Relaxed point defects in Ga2SiTe (I-42d)

Each is one defect in a periodic cell, named by the atoms that it adds and removes. Nearby atoms may have rearranged, and its site needn't be the most stable one. Unless it was free, the lattice is the bulk crystal's, which may come from another functional.

Mo in place of one Ga atom (Ga23MoSi12Te12, atomic moments summing to 2.4 μB), loosely relaxed in r2SCAN:
48
Lattice="2.9537 -8.8612 -5.9137 2.9537 8.8612 -5.9137 8.8612 -2.9537 5.9137" pbc="T T T"
Si 5.898 -2.912 -8.914
Si 5.921 2.818 -8.899
Te 8.848 -0.146 -8.752
Ga 4.343 -4.04 -7.511
Ga 4.412 1.752 -7.363
Ga 7.321 -1.867 -7.298
Te 5.965 -5.746 -6.122
Si 8.869 -2.979 -5.867
Te 5.889 -0.016 -5.889
Te 11.787 -0.018 -5.889
Si 8.854 2.954 -5.916
Si 3.007 -8.71 -5.848
Mo 4.502 -7.32 -4.441
Ga 7.672 -4.428 -4.391
Ga 13.619 -4.339 -4.447
Ga 4.112 -1.492 -4.439
Ga 10.033 -1.486 -4.394
Ga 7.679 1.474 -4.438
Ga 4.135 4.449 -4.439
Si 8.827 -5.948 -2.954
Te 5.88 -2.959 -2.953
Si 2.946 0.005 -2.979
Te 5.926 2.975 -2.985
Te 11.788 -2.975 -2.928
Si 8.853 0.012 -2.945
Si 8.865 5.894 -2.936
Ga 10.346 -10.606 -1.481
Ga 4.404 -4.76 -1.496
Ga 10.276 -4.74 -1.462
Ga 7.362 -1.171 -1.473
Ga 1.465 -1.123 -1.459
Ga 4.45 1.187 -1.54
Ga 10.343 1.203 -1.482
Ga 7.381 4.721 -1.455
Ga 7.382 -7.118 -1.443
Si 11.784 -5.908 -0.012
Te 2.94 -2.951 -0.02
Te 8.829 -2.945 0.004
Si 5.882 0.02 -0.009
Si 11.811 0.022 -0.002
Te 8.879 2.971 0.005
Ga 10.678 -7.45 1.465
Ga 7.086 -4.445 1.491
Ga 4.733 -1.499 1.465
Ga 10.632 -1.469 1.461
Ga 7.083 1.492 1.457
Te 8.835 0.01 2.914
Te 8.892 -5.904 2.963

Mo in place of one Ga atom (Ga23MoSi12Te12, charge +2, atomic moments summing to 1.1 μB), loosely relaxed in r2SCAN:
48
Lattice="2.9537 -8.8612 -5.9137 2.9537 8.8612 -5.9137 8.8612 -2.9537 5.9137" pbc="T T T"
Si 5.905 -2.979 -8.893
Te 8.894 -0.094 -8.844
Ga 4.354 -4.095 -7.459
Ga 7.315 -1.837 -7.351
Ga 4.429 1.711 -7.408
Si 2.96 -8.808 -5.856
Te 5.897 -5.884 -5.913
Si 8.862 -2.974 -5.911
Te 5.895 -0.021 -5.903
Te 11.758 -0.003 -5.91
Si 2.973 2.981 -5.95
Ga 7.671 1.478 -4.454
Ga 4.16 4.435 -4.473
Mo 4.31 -7.387 -4.387
Ga 7.681 -4.392 -4.386
Ga 13.539 -4.424 -4.416
Ga 4.124 -1.492 -4.431
Ga 10.01 -1.487 -4.426
Si 2.932 -5.906 -3.005
Si 8.856 -5.923 -2.964
Si 2.948 0.019 -2.979
Si 8.852 0.015 -2.959
Te 5.897 2.968 -2.966
Te 11.774 -2.97 -2.944
Te 5.897 -2.934 -2.949
Si 8.875 5.879 -2.94
Ga 10.314 -10.583 -1.48
Ga 7.388 -7.067 -1.461
Ga 4.426 -4.711 -1.498
Ga 10.284 -4.714 -1.472
Ga 7.393 -1.172 -1.482
Ga 1.487 -1.146 -1.479
Ga 4.477 1.146 -1.54
Ga 10.35 1.2 -1.515
Ga 7.383 4.707 -1.478
Si 5.888 -5.894 -0.006
Si 11.791 -5.894 -0.006
Te 2.954 -2.938 -0.019
Te 8.85 -2.939 0.009
Si 5.923 0.02 0.004
Te 8.875 2.951 -0.013
Ga 10.577 -7.381 1.423
Ga 4.776 -1.52 1.435
Ga 10.65 -1.459 1.439
Ga 7.098 -4.438 1.475
Ga 7.109 1.49 1.473
Te 8.859 0.003 2.931
Te 8.875 -5.887 2.959

Mo in place of one Ga atom (Ga23MoSi12Te12, charge +1, atomic moments summing to 1.8 μB), relaxed in HSE06:
48
Lattice="2.9537 -8.8612 -5.9137 2.9537 8.8612 -5.9137 8.8612 -2.9537 5.9137" pbc="T T T"
Si 5.904 -2.968 -8.89
Te 8.873 -0.067 -8.858
Si 5.882 2.926 -8.89
Ga 4.383 -4.118 -7.428
Ga 4.415 1.712 -7.386
Ga 7.328 -1.816 -7.35
Si 2.958 -8.798 -5.876
Te 5.904 -5.887 -5.929
Si 8.86 -2.963 -5.908
Te 5.901 -0.009 -5.906
Te 11.782 0.001 -5.918
Si 2.964 2.966 -5.933
Si 8.843 2.963 -5.92
Mo 4.307 -7.374 -4.4
Ga 7.68 -4.402 -4.386
Ga 13.567 -4.408 -4.403
Ga 4.128 -1.481 -4.429
Ga 10.03 -1.474 -4.426
Ga 7.664 1.483 -4.434
Ga 4.152 4.429 -4.448
Si 8.861 -5.914 -2.957
Te 11.78 -2.957 -2.95
Te 5.896 -2.937 -2.95
Si 2.953 0.016 -2.967
Si 8.86 0.014 -2.962
Te 5.9 2.965 -2.962
Si 8.87 5.888 -2.941
Ga 10.332 -10.581 -1.488
Ga 7.388 -7.073 -1.464
Ga 4.425 -4.712 -1.495
Ga 10.309 -4.713 -1.459
Ga 1.489 -1.157 -1.47
Ga 7.397 -1.178 -1.476
Ga 4.458 1.168 -1.505
Ga 10.349 1.199 -1.493
Ga 7.382 4.706 -1.465
Si 11.808 -5.896 -0.009
Te 2.952 -2.945 -0.013
Te 8.853 -2.944 0.008
Si 5.927 0.014 -0.006
Te 8.884 2.961 -0.004
Ga 10.615 -7.397 1.428
Ga 4.761 -1.507 1.436
Ga 7.104 -4.438 1.478
Ga 10.634 -1.467 1.463
Ga 7.105 1.495 1.474
Te 8.856 0.009 2.941
Te 8.886 -5.894 2.965

Mo in place of one Ga atom (Ga23MoSi12Te12, atomic moments summing to 2.5 μB), relaxed in HSE06:
48
Lattice="2.9537 -8.8612 -5.9137 2.9537 8.8612 -5.9137 8.8612 -2.9537 5.9137" pbc="T T T"
Si 5.897 -2.911 -8.921
Si 5.928 2.82 -8.904
Te 8.836 -0.137 -8.747
Ga 4.354 -4.049 -7.504
Ga 4.421 1.746 -7.371
Ga 7.321 -1.86 -7.302
Te 5.937 -5.76 -6.106
Si 3.009 -8.709 -5.857
Si 8.865 -2.982 -5.865
Te 5.896 -0.013 -5.893
Te 11.806 -0.016 -5.89
Mo 4.508 -7.333 -4.437
Ga 7.659 -4.44 -4.396
Ga 13.617 -4.33 -4.449
Ga 4.118 -1.487 -4.44
Ga 10.043 -1.483 -4.403
Ga 7.675 1.477 -4.436
Ga 4.139 4.445 -4.445
Si 8.829 -5.95 -2.953
Te 5.879 -2.959 -2.955
Si 2.941 0.005 -2.974
Te 5.92 2.976 -2.982
Te 11.789 -2.967 -2.929
Si 8.854 0.008 -2.947
Si 8.866 5.895 -2.943
Ga 10.351 -10.605 -1.486
Ga 4.399 -4.754 -1.498
Ga 10.279 -4.73 -1.464
Ga 7.359 -1.179 -1.475
Ga 1.462 -1.134 -1.454
Ga 4.438 1.203 -1.531
Ga 10.34 1.209 -1.481
Ga 7.383 4.715 -1.455
Ga 7.38 -7.131 -1.446
Si 5.9 -5.907 -0.008
Si 11.786 -5.908 -0.013
Te 2.945 -2.948 -0.019
Te 8.831 -2.943 0.006
Si 5.877 0.019 -0.01
Si 11.811 0.013 -0.006
Te 8.886 2.976 0.012
Ga 10.676 -7.448 1.47
Ga 7.096 -4.452 1.493
Ga 4.717 -1.492 1.47
Ga 10.62 -1.467 1.466
Ga 7.088 1.492 1.454
Te 8.836 0.016 2.921
Te 8.898 -5.904 2.967

Mo in place of one Ga atom (Ga23MoSi12Te12, charge -1), relaxed in HSE06:
48
Lattice="2.9537 -8.8612 -5.9137 2.9537 8.8612 -5.9137 8.8612 -2.9537 5.9137" pbc="T T T"
Si 5.889 -2.924 -8.901
Te 8.837 -0.014 -8.873
Ga 4.429 -4.105 -7.414
Ga 7.368 -1.777 -7.392
Ga 4.423 1.775 -7.407
Si 2.987 -8.731 -5.871
Te 5.914 -5.872 -5.943
Si 8.852 -2.942 -5.909
Te 5.895 0.008 -5.92
Ga 13.594 -4.364 -4.461
Ga 7.668 1.494 -4.453
Ga 4.13 4.461 -4.458
Mo 4.351 -7.359 -4.442
Ga 7.672 -4.418 -4.43
Ga 4.128 -1.469 -4.437
Ga 10.043 -1.458 -4.441
Si 2.989 -6.01 -3.023
Si 8.845 -5.913 -2.96
Te 5.891 -2.948 -2.96
Si 2.949 0.014 -2.96
Si 8.851 0.017 -2.968
Te 5.897 2.978 -2.981
Te 11.776 -2.943 -2.945
Ga 10.337 -10.629 -1.503
Ga 7.375 -7.113 -1.478
Ga 4.374 -4.739 -1.508
Ga 10.316 -4.728 -1.471
Ga 7.372 -1.177 -1.487
Ga 1.435 -1.135 -1.468
Ga 4.43 1.215 -1.49
Ga 10.337 1.217 -1.5
Ga 7.376 4.731 -1.476
Te 8.849 -8.855 -0.013
Si 5.895 -5.889 -0.032
Si 11.813 -5.902 -0.009
Te 2.936 -2.931 -0.028
Te 8.845 -2.945 0.002
Si 5.895 0.005 -0.012
Si 11.807 0.018 -0.019
Te 8.858 2.966 -0.006
Ga 10.66 -7.426 1.47
Ga 7.075 -4.437 1.48
Ga 4.69 -1.467 1.473
Ga 10.625 -1.458 1.474
Ga 7.082 1.484 1.465
Te 8.875 -5.894 2.934
Si 5.891 -2.946 2.941
Te 8.847 0.027 2.945

Mo in place of one Ga atom (Ga23MoSi12Te12, charge -2, atomic moments summing to 0.6 μB), relaxed in HSE06:
48
Lattice="2.9537 -8.8612 -5.9137 2.9537 8.8612 -5.9137 8.8612 -2.9537 5.9137" pbc="T T T"
Si 5.903 -2.872 -8.912
Te 8.792 -0.013 -8.854
Si 5.981 2.736 -8.939
Ga 4.407 -4.057 -7.472
Ga 7.384 -1.782 -7.362
Ga 4.421 1.809 -7.372
Te 5.954 -5.811 -6.062
Si 8.868 -2.953 -5.885
Te 5.893 0.009 -5.908
Te 11.811 -0.008 -5.915
Si 3.042 -8.64 -5.847
Mo 4.465 -7.298 -4.484
Ga 13.652 -4.288 -4.479
Ga 7.679 1.49 -4.452
Ga 4.124 4.483 -4.453
Ga 7.667 -4.432 -4.428
Ga 4.121 -1.481 -4.445
Ga 10.058 -1.469 -4.418
Si 8.831 -5.936 -2.959
Te 5.871 -2.972 -2.958
Si 2.934 0.002 -2.974
Si 8.845 0.009 -2.957
Te 5.914 2.987 -2.993
Si 8.835 5.913 -2.975
Te 11.795 -2.943 -2.918
Ga 10.344 -10.653 -1.499
Ga 7.37 -7.143 -1.468
Ga 4.337 -4.783 -1.502
Ga 10.31 -4.745 -1.475
Ga 7.346 -1.186 -1.489
Ga 1.396 -1.105 -1.465
Ga 4.423 1.206 -1.521
Ga 10.319 1.23 -1.49
Ga 7.382 4.73 -1.467
Si 5.899 -5.896 -0.031
Si 11.799 -5.927 -0.005
Te 8.835 -2.952 -0.001
Te 2.92 -2.923 -0.039
Si 5.857 -0.011 -0.014
Si 11.781 0.041 -0.001
Te 8.857 2.975 0.015
Ga 7.062 1.475 1.441
Ga 10.709 -7.489 1.505
Ga 7.064 -4.451 1.494
Ga 4.652 -1.466 1.497
Ga 10.616 -1.454 1.472
Te 8.882 -5.912 2.93
Te 8.83 0.032 2.929

Mo in place of one Ga atom (Ga23MoSi12Te12, charge -3, atomic moments summing to 1 μB), relaxed in HSE06:
48
Lattice="2.9537 -8.8612 -5.9137 2.9537 8.8612 -5.9137 8.8612 -2.9537 5.9137" pbc="T T T"
Si 5.912 -2.872 -8.902
Si 6.017 2.699 -8.935
Te 8.804 0.027 -8.841
Ga 4.429 -4.061 -7.452
Ga 7.403 -1.766 -7.368
Ga 4.424 1.815 -7.377
Te 5.982 -5.802 -6.025
Si 3.01 -8.659 -5.852
Si 2.952 -2.989 -5.903
Si 8.88 -2.934 -5.883
Te 5.895 0.002 -5.889
Mo 4.458 -7.323 -4.505
Ga 13.656 -4.288 -4.461
Ga 4.13 4.49 -4.451
Ga 7.695 -4.415 -4.422
Ga 4.123 -1.492 -4.423
Ga 10.074 -1.465 -4.42
Ga 7.696 1.477 -4.439
Si 8.825 -5.946 -2.959
Si 2.927 -0.011 -2.958
Te 5.912 2.978 -2.989
Si 8.832 5.907 -2.977
Te 5.868 -3.009 -2.944
Te 11.795 -2.955 -2.905
Si 8.845 -0.018 -2.945
Ga 10.327 -10.668 -1.485
Ga 7.362 -7.137 -1.467
Ga 4.337 -4.831 -1.474
Ga 10.313 -4.779 -1.464
Ga 7.34 -1.21 -1.48
Ga 4.415 1.195 -1.499
Ga 10.316 1.207 -1.482
Ga 7.382 4.725 -1.463
Ga 1.383 -1.104 -1.448
Te 8.883 -8.879 -0.001
Si 5.919 -5.908 -0.011
Te 8.843 -2.965 0.012
Te 2.914 -2.904 -0.036
Si 5.859 -0.027 -0.004
Si 11.79 0.035 0.012
Te 8.852 2.96 0.018
Ga 10.742 -7.528 1.51
Ga 7.072 -4.467 1.516
Ga 4.638 -1.464 1.515
Ga 10.631 -1.459 1.489
Ga 7.064 1.461 1.452
Te 8.891 -5.942 2.934
Te 8.835 0.017 2.948

Mo in place of one Ga atom (Ga23MoSi12Te12, charge +3), loosely relaxed in HSE06:
48
Lattice="2.9537 -8.8612 -5.9137 2.9537 8.8612 -5.9137 8.8612 -2.9537 5.9137" pbc="T T T"
Si 5.935 -2.987 -8.9
Te 8.827 -0.045 -8.891
Ga 4.33 -4.075 -7.486
Ga 4.43 1.681 -7.408
Ga 7.292 -1.83 -7.321
Si 2.99 2.987 -5.961
Si 8.86 -2.975 -5.921
Te 5.887 -0.017 -5.893
Te 11.738 -0.004 -5.911
Si 8.837 2.96 -5.899
Si 2.986 -8.766 -5.823
Te 5.804 -5.969 -5.843
Ga 4.187 4.425 -4.474
Mo 4.281 -7.399 -4.368
Ga 7.69 -4.373 -4.36
Ga 13.523 -4.427 -4.368
Ga 4.125 -1.492 -4.416
Ga 9.998 -1.492 -4.406
Ga 7.657 1.473 -4.433
Si 2.952 -5.915 -3.022
Si 8.864 -5.929 -2.967
Te 11.764 -2.967 -2.951
Si 2.946 0.038 -2.981
Te 5.902 2.973 -2.957
Te 5.893 -2.929 -2.947
Si 8.847 0.018 -2.947
Si 8.893 5.864 -2.927
Ga 4.504 1.138 -1.558
Ga 10.308 -10.539 -1.476
Ga 7.389 -7.045 -1.455
Ga 4.458 -4.702 -1.5
Ga 10.281 -4.709 -1.464
Ga 1.53 -1.168 -1.471
Ga 7.4 -1.192 -1.471
Ga 10.356 1.201 -1.509
Ga 7.385 4.701 -1.469
Si 11.795 -5.896 -0.002
Te 2.984 -2.938 -0.009
Te 8.858 -2.939 0.01
Si 5.941 0.043 0.012
Te 8.903 2.972 -0.021
Ga 10.559 -7.382 1.407
Ga 4.825 -1.529 1.422
Ga 10.654 -1.455 1.425
Ga 7.128 -4.44 1.474
Ga 7.144 1.513 1.474
Te 8.877 -0.001 2.929
Te 8.889 -5.884 2.982
